Relaxed point defects in YPt2Si2 (C2/m)

Each is one defect in a periodic cell, named by the atoms that it adds and removes. Nearby atoms may have rearranged, and its site needn't be the most stable one. Unless it was free, the lattice is the bulk crystal's, which may come from another functional.

One interstitial H atom (HPt4Si4Y2), relaxed in PBEsol with the lattice free:
11
Lattice="5.5896 0.0269 0.0025 -5.7393 3.2442 4.6984 -11.5102 -0.0745 9.4094" pbc="T T T"
Si 2.997 0.211 1.244
Pt 1.44 1.629 2.55
Si -0.199 0.042 3.511
H -4.22 1.727 4.253
Si -5.566 0.037 5.917
Pt -7.123 1.552 6.983
Pt -4.329 1.915 6.985
Si -8.639 0.188 8.252
Y -11.388 0.222 9.461
Y -8.597 3.18 9.458
Pt -12.863 1.875 11.853
